Relaxed structures: amorphous SiO2/HfO2 with an oxide layer of 75% Tm and 25% Pa

Each slab has the added oxide between SiO2 below and HfO2 above. Learned potentials melted, quenched and relaxed it. DFT then relaxed only its middle, for up to 12 steps.

A slab (Hf24O110Pa2Si24Tm6), relaxed in r2SCAN:
166
Lattice="10.5 0 0 0 10.5 0 0 0 29" pbc="T T F"
O 7.487 4.775 5.058
O 4.785 4.361 5.167
O 6.222 2.207 5.33
O 2.153 3.563 5.527
O 9.976 4.324 5.491
O 9.567 6.902 5.523
Si 6.265 3.812 5.616
O 1.538 8.068 5.743
O 0.274 1.742 5.817
Si 8.825 5.439 5.821
O 9.984 9.557 5.912
O 6.051 10.086 5.89
O 8.296 1.01 5.984
Si 3.409 4.463 6.05
Si 0.625 3.317 6.061
O 2.889 5.972 6.072
O 4.306 8.141 6.147
Si 6.728 1.001 6.314
Si 10.488 8.053 6.261
Si 9.77 0.587 6.404
Si 2.859 7.511 6.512
Si 5.507 8.925 6.893
O 6.395 3.799 7.237
O 8.242 5.737 7.307
O 6.797 7.999 7.331
O 0.604 3.731 7.615
O 3.838 4.085 7.584
O 6.477 1.127 7.942
O 0.049 7.833 7.913
O 9.853 0.628 8.011
Si 7.15 6.618 8.124
O 2.609 7.785 8.095
Si 5.287 4.387 8.246
O 4.895 9.647 8.211
O 5.663 5.964 8.312
Si 1.268 8.147 8.925
Si 5.708 0.25 9.068
Si 0.484 3.408 9.185
O 1.192 9.718 9.3
Si 0.178 0.464 9.389
O 9.383 3.496 9.478
O 0.951 1.892 9.586
O 7.905 6.788 9.557
O 5.155 4.08 9.863
O 4.592 0.969 9.957
O 6.952 10.191 9.972
O 1.256 4.527 10.056
O 1.133 7.196 10.217
O 9.572 0.171 10.574
O 3.349 5.927 10.777
Si 8.736 3.305 10.934
Si 1.726 5.839 10.877
Si 8.013 0.408 10.961
O 7.756 2.019 10.988
Si 7.525 6.225 11.029
Si 4.783 5.175 11.05
O 5.913 6.35 11.064
Si 3.873 0.832 11.425
O 7.938 4.651 11.352
O 2.574 10.405 11.621
O 10.04 3.139 11.92
O 3.601 2.283 12.014
O 8.307 7.002 12.209
O 4.989 0.1 12.419
O 1.323 5.864 12.465
O 7.644 10.348 12.459
O 4.675 4.767 12.605
Si 6.293 0.527 13.31
Si 0.021 2.604 13.364
O 5.259 7.67 13.614
Tm 2.127 10.327 13.642
Tm 3.386 6.375 13.711
O 9.394 1.561 13.846
O 1.476 2.051 13.784
O 6.24 2.105 13.758
Tm 4.266 3.053 13.787
Pa 9.861 5.935 13.86
Tm 7.512 8.174 13.898
O 2.268 8.243 14.239
O 9.734 7.897 14.262
O 10.353 3.892 14.367
O 6.324 9.96 14.54
O 3.019 4.592 14.726
O 0.239 10.113 14.834
O 8.101 6.021 15.03
Si 9.718 0.801 15.246
Hf 4.921 8.63 15.261
O 3.625 10.253 15.388
O 0.542 6.019 15.689
Tm 1.549 3.516 15.785
O 3.998 6.897 15.811
Tm 0.847 8.299 15.804
O 8.244 0.594 15.887
O 3.489 2.287 15.957
O 6.682 7.909 15.971
O 0.159 1.609 16.319
Hf 7.555 6.467 17.031
Pa 3.78 0.786 17.251
O 9.411 7.493 17.285
O 5.57 9.871 17.443
O 2.362 4.775 17.563
O 5.743 5.281 17.635
Hf 3.786 6.114 17.55
O 1.957 7.319 17.571
O 1.789 9.941 17.553
Hf 7.43 0.587 17.671
O 0.331 3.712 17.705
O 8.864 5.106 17.803
Hf 0.293 5.928 17.78
O 9.25 10.047 17.889
O 5.73 2.034 18.104
Hf 0.266 0.968 18.273
O 2.334 1.854 18.369
O 8.62 1.973 18.377
O 7.228 7.565 18.774
O 4.066 7.504 18.991
Hf 5.681 3.802 19.07
Hf 9.128 8.541 19.147
Hf 2.042 8.658 19.147
Hf 1.887 3.593 19.232
Hf 9.253 3.647 19.186
Hf 5.588 8.826 19.243
O 0.316 7.469 19.391
O 3.86 4.508 19.605
O 3.836 10.01 19.573
O 7.276 10.067 19.607
O 0.428 9.979 19.738
O 0.301 2.301 19.773
O 7.379 4.451 19.752
O 0.399 4.962 19.753
O 2.108 3.592 21.334
O 5.611 3.588 21.333
O 9.105 3.59 21.332
O 2.113 8.841 21.339
O 5.606 8.84 21.332
O 9.107 8.839 21.335
O 2.108 0.869 21.531
O 5.606 0.868 21.531
O 9.108 0.866 21.529
O 2.109 6.119 21.529
O 5.609 6.117 21.527
O 9.109 6.118 21.529
Hf 0.358 5.006 21.817
Hf 3.858 5.005 21.815
Hf 7.357 5.005 21.816
Hf 0.358 10.256 21.82
Hf 3.857 10.254 21.82
Hf 7.356 10.255 21.817
Hf 2.108 2.342 22.919
Hf 5.607 2.342 22.92
Hf 9.107 2.343 22.917
Hf 2.11 7.59 22.921
Hf 5.609 7.591 22.917
Hf 9.108 7.591 22.92
O 0.357 1.197 23.344
O 3.856 1.195 23.346
O 7.358 1.196 23.342
O 0.355 3.639 23.29
O 3.859 3.637 23.291
O 7.358 3.639 23.293
O 0.359 6.446 23.343
O 3.86 6.444 23.342
O 7.359 6.446 23.341
O 0.357 8.887 23.295
O 3.861 8.886 23.297
O 7.355 8.888 23.292

A slab (Hf24O110Pa2Si24Tm6), relaxed in r2SCAN:
166
Lattice="10.5 0 0 0 10.5 0 0 0 29" pbc="T T F"
O 8.751 1.072 5.014
O 0.899 1.515 5.131
O 9.747 3.645 5.222
O 7.981 8.925 5.292
O 6.188 0.344 5.492
O 3.649 1.097 5.546
O 9.071 6.394 5.498
Si 9.928 2.061 5.602
Si 7.746 10.481 5.731
O 7.373 4.471 5.871
Si 8.949 4.845 6.003
Si 2.13 1.106 6.13
Si 8.864 7.868 6.173
Si 5.07 1.144 6.344
O 10.311 8.581 6.252
O 5.533 2.681 6.511
O 1.906 10.106 6.706
Si 6.373 3.944 7.021
O 9.815 1.931 7.231
O 8.029 0.079 7.337
O 2.064 2.247 7.263
O 5.334 5.141 7.362
Si 0.784 9.171 7.389
O 9.45 4.824 7.56
O 8.181 7.773 7.658
O 4.922 0.519 7.844
O 1.421 7.861 8.075
Si 9.256 0.728 8.17
O 7.304 3.575 8.315
O 10.433 10.126 8.401
O 3.167 4.187 8.511
Si 4.35 5.271 8.63
Si 2.384 2.801 8.726
O 3.718 6.763 8.71
Si 8.409 4.645 8.811
O 7.567 5.93 9.244
Si 2.385 7.44 9.286
Si 8.133 7.443 9.292
Si 4.704 0.994 9.402
O 3.208 1.628 9.495
O 9.079 1.501 9.596
O 1.03 2.924 9.594
O 5.585 2.231 10.028
O 5.099 4.896 10.007
O 7.102 8.468 9.97
O 9.232 4.072 10.059
O 2.798 8.771 10.1
Si 10.072 2.714 10.18
O 1.503 6.476 10.239
O 9.48 7.248 10.212
O 5.084 10.197 10.256
Si 5.379 3.612 10.946
Si 6.297 9.421 11.033
Si 0.284 7.043 11.215
O 0.642 8.611 11.574
Si 2.184 9.105 11.563
O 10.036 2.335 11.739
O 7.276 10.489 11.677
O 6.714 3.691 11.778
Tm 7.808 1.951 11.907
O 4.072 3.486 11.945
O 2.289 0.119 11.952
O 5.574 8.489 12.152
O 0.47 6.215 12.582
O 2.99 8.15 12.661
Tm 1.101 1.466 12.88
Si 4.504 8.422 13.353
Si 3.904 3.257 13.542
O 2.745 2.166 13.86
O 8.037 2.039 14
Tm 2.034 6.544 14.058
O 4.517 6.941 14.083
O 5.128 2.523 14.287
O 3.355 4.6 14.323
O 4.427 9.666 14.348
O 0.062 1.091 14.624
O 6.473 5.024 14.782
O 1.114 8.287 14.799
Si 9.011 1.29 15.04
Si 5.806 6.445 15.077
O 6.696 7.754 15.078
O 8.666 10.225 15.293
Tm 3.862 0.897 15.408
Tm 6.731 3.12 15.608
Pa 0.24 9.43 16.147
Tm 7.042 9.373 16.287
O 1.976 0.207 16.43
O 5.784 0.764 16.366
O 8.732 2.091 16.406
Hf 3.526 4.539 16.406
O 2.114 6.065 16.369
O 5.037 6.206 16.517
O 2.413 2.933 16.727
O 9.062 8.088 16.73
O 4.999 3.222 16.987
Hf 1.719 1.641 18.036
O 0.753 8.375 18.022
O 10.422 0.285 18.07
O 6.867 8.159 18.134
O 7.251 2.905 18.209
O 3.658 7.972 18.154
O 7.329 0.259 18.272
O 3.698 0.847 18.282
Hf 5.611 1.614 18.266
O 0.063 2.875 18.263
O 7.197 5.632 18.256
O 0.036 5.749 18.3
Hf 8.803 6.899 18.321
O 3.619 5.347 18.361
Hf 1.916 6.725 18.353
Hf 8.902 1.741 18.549
Hf 5.375 6.778 18.507
O 2.067 3.026 19.663
O 8.959 8.335 19.732
Pa 3.609 9.51 19.676
O 5.318 3.061 19.822
Hf 0.128 4.281 19.753
Hf 7.176 4.257 19.779
Hf 0.189 9.504 19.758
Hf 7.165 9.465 19.802
Hf 3.653 4.127 19.937
O 1.774 0.366 20.079
O 5.512 0.359 20.147
O 8.889 3.114 20.099
O 1.92 8.289 20.117
O 5.374 8.305 20.056
O 1.863 5.583 20.211
O 5.429 5.617 20.237
O 8.873 5.624 20.239
O 8.96 0.359 20.253
O 0.158 4.498 21.908
O 3.65 4.49 21.905
O 7.152 4.492 21.903
O 0.151 9.747 21.902
O 3.652 9.742 21.9
O 7.156 9.741 21.901
O 0.154 1.775 22.094
O 3.653 1.768 22.097
O 7.155 1.768 22.096
O 0.155 7.023 22.096
O 3.653 7.017 22.099
O 7.155 7.018 22.097
Hf 1.901 0.657 22.383
Hf 5.403 0.655 22.384
Hf 8.905 0.655 22.386
Hf 1.903 5.905 22.391
Hf 5.403 5.904 22.388
Hf 8.905 5.906 22.387
Hf 0.154 3.241 23.488
Hf 3.653 3.239 23.488
Hf 7.154 3.239 23.486
Hf 0.155 8.493 23.487
Hf 3.655 8.491 23.485
Hf 7.155 8.49 23.486
O 1.902 2.091 23.912
O 5.404 2.091 23.911
O 8.906 2.092 23.914
O 1.904 4.534 23.867
O 5.402 4.532 23.861
O 8.901 4.533 23.858
O 1.904 7.345 23.915
O 5.404 7.342 23.911
O 8.905 7.342 23.914
O 1.902 9.785 23.855
O 5.403 9.783 23.857
O 8.902 9.784 23.861

A slab (Hf24O110Pa2Si24Tm6), relaxed in r2SCAN:
166
Lattice="10.5 0 0 0 10.5 0 0 0 30" pbc="T T F"
O 8.5 3.417 5.189
O 6.526 1.433 5.708
Si 7.221 2.867 6.109
O 3.839 0.305 6.277
O 5.876 3.805 6.322
Si 9.366 3.855 6.579
Si 5.399 0.698 6.674
O 9.153 5.465 6.731
O 0.466 3.497 6.799
O 6.089 9.77 6.942
O 1.533 9.385 7.129
Si 2.679 0.043 7.425
O 3.312 3.668 7.422
O 8.234 2.994 7.461
O 7.688 7.738 7.519
Si 4.943 3.433 7.633
O 1.906 1.447 7.657
Si 1.785 3.06 7.724
O 5.182 1.82 7.864
Si 8.811 6.591 7.852
O 10.291 7.312 8.044
Si 6.584 8.789 8.109
Si 1.046 8.331 8.307
O 5.242 8.067 8.732
O 5.672 4.279 8.812
O 2.461 7.602 8.751
O 3.459 9.999 8.771
O 8.081 5.749 9.05
O 1.367 3.552 9.22
O 7.314 9.8 9.158
Si 3.756 8.474 9.303
O 0.505 9.265 9.521
Si 6.841 4.933 9.791
O 7.497 3.68 10.654
Si 1.593 3.548 10.818
O 6.183 5.963 10.801
Si 7.522 9.982 10.766
O 3.752 8.333 10.882
O 7.331 1.062 11.016
Si 0.055 9.153 11.02
O 2.066 2.026 11.143
O 9.006 9.47 11.173
O 2.724 4.54 11.466
O 0.521 7.673 11.515
Si 6.978 2.508 11.634
O 0.226 3.835 11.69
O 6.628 9.135 11.819
Tm 5.263 7.408 11.899
O 0.804 10.265 11.902
O 5.485 2.692 12.156
Si 1.673 1.015 12.316
O 3.131 0.442 12.854
O 8.015 2.496 13.028
Si 2.985 5.108 12.988
Si 0.946 7.386 13.041
O 4.315 5.954 13.211
O 1.536 5.889 13.345
O 0.839 1.819 13.466
O 2.096 8.414 13.479
Pa 10.04 3.475 13.664
O 4.677 8.906 13.707
O 10.046 7.629 13.821
Si 3.22 9.529 13.756
Tm 4.505 2.171 13.911
O 3.038 3.896 14.102
Tm 6.744 9.369 14.075
O 6.117 0.88 14.228
O 7.341 7.118 14.203
O 9.048 5.244 14.333
Si 7.461 1.839 14.562
O 8.372 0.321 14.709
Si 8.889 6.842 14.66
O 6.331 3.166 14.906
O 2.729 10.266 15.13
Tm 6.279 5.276 15.183
O 8.755 2.606 15.437
O 0.55 3.641 15.617
O 3.409 2.187 16.155
O 9.191 7.387 16.151
O 6.95 9.006 16.241
O 4.402 5.595 16.326
O 3.433 8.18 16.251
O 0.824 8.849 16.448
Si 2.342 9.38 16.413
Tm 9.201 9.735 16.382
Pa 2.565 3.974 16.451
O 7.404 5.311 16.897
O 2.026 6.097 16.944
O 5.085 0.276 17.02
Si 3.541 6.8 17.027
Hf 9.974 2.64 17.142
O 0.009 0.79 17.311
Si 6.376 9.949 17.398
O 7.706 0.439 17.696
Tm 0.208 7.097 17.655
O 2.559 10.209 17.789
Hf 3.809 1.334 18.133
O 1.1 3.444 18.091
O 3.614 3.472 18.375
O 4.071 7.044 18.514
O 8.902 3.387 18.674
Hf 7.726 5.137 18.768
O 9.543 9.088 18.772
O 6.324 9.261 18.898
O 6.064 3.901 19.063
O 1.419 8.135 19.107
O 9.308 6.382 19.181
Hf 0.906 10.274 19.162
Hf 4.581 5.272 19.514
O 5.046 1.251 19.63
O 2.181 1.391 19.58
O 6.404 6.412 19.613
Hf 8.092 10.352 19.612
O 2.482 5.391 19.755
O 9.863 0.983 19.852
Hf 2.189 3.399 20.089
Hf 5.951 2.639 20.618
Hf 9.246 2.734 20.637
Hf 5.693 8.067 20.563
Hf 2.469 7.305 20.687
Hf 9.799 7.767 20.655
O 7.57 1.401 20.769
O 0.469 3.714 21.002
O 4.152 3.745 20.984
O 7.693 4.01 21.043
O 7.712 8.898 21.016
O 3.992 9.008 20.968
O 4.357 6.509 21.076
O 0.534 9.391 21.051
O 0.68 6.635 21.289
O 2.369 2.737 22.712
O 5.866 2.741 22.715
O 9.372 2.745 22.71
O 2.371 7.989 22.703
O 5.87 7.993 22.707
O 9.37 7.995 22.711
O 2.372 0.016 22.905
O 5.872 0.02 22.9
O 9.372 0.021 22.897
O 2.37 5.263 22.899
O 5.872 5.268 22.902
O 9.369 5.272 22.908
Hf 4.12 4.149 23.193
Hf 0.617 4.153 23.194
Hf 7.621 4.155 23.195
Hf 0.621 9.403 23.189
Hf 4.122 9.402 23.189
Hf 7.622 9.404 23.19
Hf 2.371 1.486 24.296
Hf 5.872 1.486 24.295
Hf 9.372 1.488 24.292
Hf 2.372 6.737 24.287
Hf 5.871 6.739 24.29
Hf 9.371 6.742 24.296
O 0.62 0.338 24.718
O 4.124 0.339 24.717
O 7.622 0.338 24.718
O 0.617 2.78 24.668
O 4.116 2.781 24.672
O 7.623 2.78 24.666
O 0.623 5.591 24.719
O 4.121 5.59 24.713
O 7.619 5.592 24.724
O 0.623 8.032 24.662
O 4.12 8.031 24.661
O 7.62 8.034 24.663

A slab (Hf24O110Pa2Si24Tm6), relaxed in r2SCAN:
166
Lattice="10.5 0 0 0 10.5 0 0 0 29" pbc="T T F"
O 1.021 2.878 5.147
O 8.848 3.365 5.127
O 9.662 0.844 5.277
O 3.728 3.622 5.312
O 1.872 5.429 5.333
O 8.934 8.699 5.274
O 8.555 5.945 5.356
O 5.6 1.878 5.615
O 6.349 4.383 5.608
Si 10.038 2.383 5.666
Si 2.183 3.877 5.742
Si 7.954 4.515 5.873
O 3.03 7.819 5.961
Si 8.817 10.15 6.009
Si 5.149 3.364 6.06
Si 9.135 7.288 6.075
O 4.617 9.996 6.129
O 7.244 10.468 6.125
Si 1.817 6.752 6.289
O 0.26 7.228 6.253
Si 5.798 0.552 6.505
Si 4.233 8.568 6.795
O 5.679 7.827 6.991
O 10.024 2.492 7.294
O 2.139 3.711 7.363
O 8.223 7.359 7.434
O 8.171 4.303 7.488
O 9.385 9.998 7.51
O 4.959 3.397 7.688
O 2.187 6.271 7.8
O 5.723 0.973 8.087
Si 9.48 3.697 8.236
Si 6.803 7.678 8.16
O 0.044 4.913 8.339
O 3.749 8.803 8.31
O 1.15 9.013 8.307
Si 1.66 4.864 8.395
Si 5.25 2.345 8.844
Si 10.202 9.527 8.791
O 6.827 8.964 9.134
O 6.639 6.371 9.153
Si 2.505 9.137 9.245
O 2.637 0.208 9.594
O 0.037 0.347 9.727
O 6.52 2.872 9.697
O 9.35 3.071 9.698
O 2.335 4.645 9.827
O 4.014 2.507 9.869
O 9.275 8.689 9.85
Si 1.396 0.772 10.481
Si 7.769 8.952 10.479
O 1.535 2.346 10.578
Si 7.212 6.089 10.646
Si 2.824 3.328 10.651
O 2.37 8.405 10.712
O 8.673 5.328 10.799
Si 9.169 3.811 11.098
Si 6.421 3.367 11.219
O 6.193 4.979 11.33
O 7.39 7.567 11.322
O 7.499 10.29 11.336
O 7.92 3.025 11.826
O 1.538 0.068 11.952
O 3.223 3.702 12.134
O 5.681 2.296 12.158
O 10.345 3.491 12.153
Si 2.165 9.068 12.226
Hf 7.248 0.97 12.957
O 1.008 8.274 13.102
O 3.463 9.089 13.162
Tm 4.338 2.998 13.728
Si 9.922 3.146 13.679
O 8.906 1.831 13.876
O 7.959 9.72 13.858
O 9.344 4.546 14.214
O 5.813 1.075 14.355
O 5.539 4.377 14.591
O 0.575 2.601 14.713
Si 0.778 8.204 14.703
O 6.243 7.804 14.99
O 10.11 7.118 15.077
Tm 4.163 8.551 15.083
O 0.085 9.618 15.267
Pa 8.164 8.483 15.388
O 2.11 7.707 15.486
O 3.536 2.668 15.763
Pa 9.97 1.216 15.976
Hf 9.763 5.155 16.015
Tm 5.943 5.761 15.976
Tm 5.159 1.344 16.332
O 8.075 6.36 16.268
O 8.956 3.163 16.415
O 8.182 10.483 16.374
O 1.28 4.964 16.617
O 4.299 6.969 16.644
O 4.041 10.078 16.553
O 1.32 1.298 17.246
Hf 2.507 3.246 17.365
Hf 2.49 6.604 17.364
O 6.544 4.841 17.922
O 6.633 1.566 17.959
O 3.613 4.806 18.014
O 2.091 8.521 18.032
O 6.643 8.548 18.017
O 9.234 8.562 18.013
O 9.294 4.963 18.12
O 9.241 1.415 18.176
O 3.861 1.749 18.18
Hf 2.74 10.392 18.176
Hf 7.938 3.255 18.384
Tm 7.977 6.761 18.501
Hf 7.932 10.182 18.513
O 1.177 3.245 19.114
O 1.282 6.381 19.058
Tm 0.321 8.434 19.515
Hf 0.113 1.522 19.648
Hf 5.114 4.987 19.576
O 1.306 10.471 19.624
Hf 5.314 1.625 19.677
Hf 0.106 4.964 19.67
Hf 5.381 8.396 19.677
O 3.973 10.11 19.821
O 6.527 3.265 19.857
O 6.444 6.67 19.912
O 6.471 10.293 19.904
O 3.987 6.822 19.977
O 9.218 3.227 20.062
O 9.391 6.687 20.123
O 9.246 10.285 20.093
O 4.056 3.283 20.198
O 5.166 1.5 21.748
O 10.413 1.497 21.729
O 5.164 4.998 21.747
O 10.413 4.992 21.732
O 5.166 8.494 21.747
O 10.414 8.498 21.73
O 2.638 1.496 21.935
O 7.885 1.493 21.932
O 2.639 4.992 21.938
O 7.884 4.995 21.926
O 2.64 8.498 21.937
O 7.885 8.493 21.923
Hf 3.756 3.244 22.233
Hf 9.002 3.245 22.21
Hf 3.757 6.746 22.231
Hf 9.004 6.744 22.21
Hf 3.754 10.247 22.23
Hf 9.002 10.244 22.209
Hf 1.161 1.494 23.318
Hf 6.421 1.492 23.33
Hf 1.165 4.991 23.32
Hf 6.421 4.994 23.327
Hf 1.165 8.495 23.318
Hf 6.423 8.491 23.325
O 5.126 3.248 23.707
O 7.569 3.245 23.743
O 10.371 3.243 23.685
O 2.312 6.744 23.747
O 5.125 6.745 23.707
O 7.57 6.744 23.741
O 10.372 6.745 23.685
O 5.125 10.247 23.702
O 7.569 10.238 23.744
O 10.369 10.25 23.684
O 2.313 3.241 23.755
O 2.31 10.244 23.751

A slab (Hf24O110Pa2Si24Tm6), relaxed in r2SCAN:
166
Lattice="10.5 0 0 0 10.5 0 0 0 29" pbc="T T F"
O 0.058 4.29 5.024
O 0.013 8.662 5.016
O 9.067 2.102 5.133
O 8.322 10.027 5.095
O 1.52 6.485 5.267
O 8.272 7.332 5.29
O 6.614 1.457 5.414
O 2.605 4.09 5.389
O 2.578 8.879 5.356
O 8.034 4.657 5.486
Si 9.26 3.594 5.693
Si 1.286 8.006 5.744
Si 9.034 8.709 5.666
Si 8.101 0.973 5.769
Si 1.323 4.971 5.764
O 4.821 10.1 5.779
O 4.25 2.17 5.873
O 4.728 7.453 5.91
O 4.949 4.838 6.212
Si 3.943 8.838 6.206
Si 5.319 1.043 6.269
Si 3.852 3.66 6.301
Si 8.076 6.075 6.293
Si 5.199 6.271 6.916
O 6.773 6.34 7.177
O 9.481 3.463 7.31
O 9.126 8.83 7.29
O 8.233 0.871 7.392
O 1.112 4.947 7.392
O 9.29 6.03 7.375
O 1.049 8.034 7.357
O 3.565 8.89 7.785
O 5.707 0.946 7.859
O 3.523 3.583 7.862
Si 10.117 4.784 8.014
Si 10.39 8.672 8.293
O 4.507 6.543 8.364
Si 7.152 0.854 8.611
O 1.491 1.993 8.638
O 0.24 10.196 8.632
Si 2.705 3.022 9.091
Si 3.924 7.884 9.059
Si 1.146 0.668 9.453
O 7.211 9.979 9.539
O 7.556 2.074 9.582
O 9.944 4.645 9.566
O 10.087 7.9 9.649
O 5.165 8.403 9.929
O 2.496 10.41 9.94
O 3.669 2.195 10.105
O 2.237 4.225 10.051
O 2.749 7.573 10.211
Si 6.119 9.497 10.63
Tm 8.915 3.248 10.725
Si 3.583 0.766 10.803
O 0.326 1.229 10.751
O 5.08 0.25 10.892
Si 9.771 8.036 11.207
O 8.384 7.273 11.506
Si 1.993 4.189 11.642
Si 2.264 7.291 11.745
O 9.729 9.552 11.783
O 0.425 3.923 11.983
O 0.594 7.403 11.971
Si 10.141 0.582 12.074
O 8.128 4.699 12.061
O 2.325 5.724 12.192
O 6.404 9.135 12.159
O 3.111 0.521 12.326
O 8.879 1.572 12.352
Si 7.881 6.164 12.606
O 2.856 3.31 12.657
O 3.008 8.114 12.947
Tm 4.688 9.829 13.231
O 0.51 0.822 13.436
O 6.444 6.304 13.373
Tm 0.22 5.367 13.545
O 8.957 6.527 13.812
Tm 2.509 1.763 13.934
Hf 9.272 1.896 14.359
O 4.528 1.131 14.513
O 9.953 3.757 14.733
O 8.351 10.112 14.771
Si 6.027 6.225 14.952
O 4.43 6.398 15.039
O 1.254 6.454 15.078
Hf 2.933 7.592 15.156
O 3.943 9.283 15.243
O 7.66 2.347 15.307
Pa 9.111 8.338 15.331
O 6.471 4.847 15.717
O 6.751 7.512 15.723
O 9.927 1.174 16.108
O 0.445 9.131 16.061
O 2.312 1.512 16.187
Tm 8.522 4.32 16.23
Hf 4.288 0.537 16.391
O 9.41 6.446 16.379
Tm 7.83 0.748 16.798
O 1.704 4.322 17.069
Hf 0.913 0.357 17.186
O 2.487 7.5 17.201
O 5.941 10.102 17.219
O 8.402 9.034 17.285
Pa 0.889 6.083 17.381
O 4.538 2.358 17.511
O 4.205 5.146 17.645
O 2.969 10.157 17.626
Hf 5.789 3.981 17.698
Hf 6.432 8.091 17.735
O 7.693 2.881 17.821
O 6.956 5.935 18.038
O 9.719 4.617 18.208
O 0.609 2.161 18.26
Hf 2.568 2.824 18.317
O 9.009 0.619 18.652
O 4.691 7.792 18.793
O 10.146 7.302 18.871
O 0.859 9.645 19.003
Hf 2.911 8.918 19.127
Hf 9.303 2.668 19.173
Hf 9.315 9.197 19.226
Hf 8.537 6.056 19.274
O 7.571 8.046 19.358
Hf 4.085 5.816 19.458
O 5.508 4.236 19.654
O 2.543 4.397 19.718
O 2.584 1.51 19.798
O 2.432 7.106 20.003
O 8.116 4.303 20.181
O 8.402 1.815 20.831
O 0.357 2.492 20.932
O 3.365 9.743 20.958
O 0.305 5.653 21.181
O 8.521 6.695 21.209
O 5.104 5.909 21.325
O 8.693 9.525 21.264
O 6.009 9.283 21.406
Hf 1.897 0.732 21.606
Hf 1.612 4.078 21.57
Hf 6.596 4.39 21.591
Hf 7.038 0.629 21.673
O 5.901 2.469 21.746
Hf 1.504 7.339 21.828
O 1.046 9.308 21.942
O 2.925 2.628 22.097
Hf 7.176 7.812 22.353
Hf 9.595 2.314 22.516
O 8.229 3.809 22.638
O 2.54 5.534 22.576
Hf 9.384 5.622 22.733
Hf 4.383 9.449 22.809
O 7.106 5.885 23.04
O 3.087 7.862 23.035
Hf 9.768 9.592 22.975
O 0.416 0.864 23.127
Hf 4.394 6.122 23.14
O 8.418 0.77 23.182
Hf 4.511 2.219 23.179
O 0.192 4.002 23.159
O 10.467 7.282 23.219
O 3.189 0.511 23.339
O 5.702 0.529 23.299
O 5.472 7.835 23.573
O 4.841 4.169 23.654
O 8.235 8.57 23.746
